Relaxed point defects in MgCu6Al6 (Immm)

Each is one defect in a periodic cell, named by the atoms that it adds and removes. Nearby atoms may have rearranged, and its site needn't be the most stable one. Unless it was free, the lattice is the bulk crystal's, which may come from another functional.

One interstitial Li atom (Al24Cu24LiMg4), relaxed in r2SCAN with the lattice free:
53
Lattice="5.0956 8.4052 -0.0013 5.0957 -8.4051 -0.0014 -5.0979 0 -8.5918" pbc="T T T"
Al 0.007 -5.546 -8.563
Al 0.006 -2.866 -8.563
Mg 0.005 -0.003 -8.569
Mg 5.1 -0.003 -8.571
Al 0.006 2.859 -8.576
Al 0.006 5.539 -8.576
Cu -2.542 -1.985 -8.517
Cu 2.554 1.978 -8.519
Al 2.533 -4.206 -7.341
Al 2.572 4.199 -7.133
Al -2.541 -0.051 -6.901
Al 2.555 0.044 -6.903
Cu 1.294 -6.37 -6.474
Cu 1.294 -2.042 -6.474
Cu 3.816 -2.039 -6.478
Cu -1.28 2.033 -6.476
Cu -1.245 -2.144 -6.372
Cu 1.26 2.138 -6.371
Cu 3.851 2.137 -6.374
Cu 1.26 6.261 -6.371
Al -0.183 4.199 -6.188
Al 0.166 -4.206 -6.148
Al 0.009 -0.003 -5.602
Al 5.104 -0.004 -5.603
Al 2.553 -7.155 -4.273
Mg 2.547 -4.206 -4.273
Cu 0.153 -2.212 -4.273
Cu 4.953 -2.219 -4.274
Al 2.552 -1.257 -4.273
Al 2.59 1.411 -4.273
Cu -0.143 2.212 -4.273
Cu 5.248 2.205 -4.274
Mg 1.558 4.199 -4.273
Li 3.807 4.199 -4.274
Al 2.59 6.987 -4.273
Al 0.009 -0.003 -2.944
Al 5.105 -0.004 -2.945
Al 4.913 -4.206 -2.359
Al 5.263 4.199 -2.399
Cu 6.357 -2.144 -2.176
Cu 1.261 2.138 -2.175
Cu 3.852 2.137 -2.174
Cu 3.852 6.261 -2.174
Cu 3.817 -6.372 -2.07
Cu 1.295 -2.042 -2.072
Cu 3.817 -2.039 -2.07
Cu 6.391 2.036 -2.073
Al 7.652 -0.051 -1.646
Al 2.556 0.044 -1.644
Al 2.573 4.199 -1.414
Al 2.535 -4.206 -1.205
Cu 7.652 -1.985 -0.029
Cu 2.556 1.978 -0.028
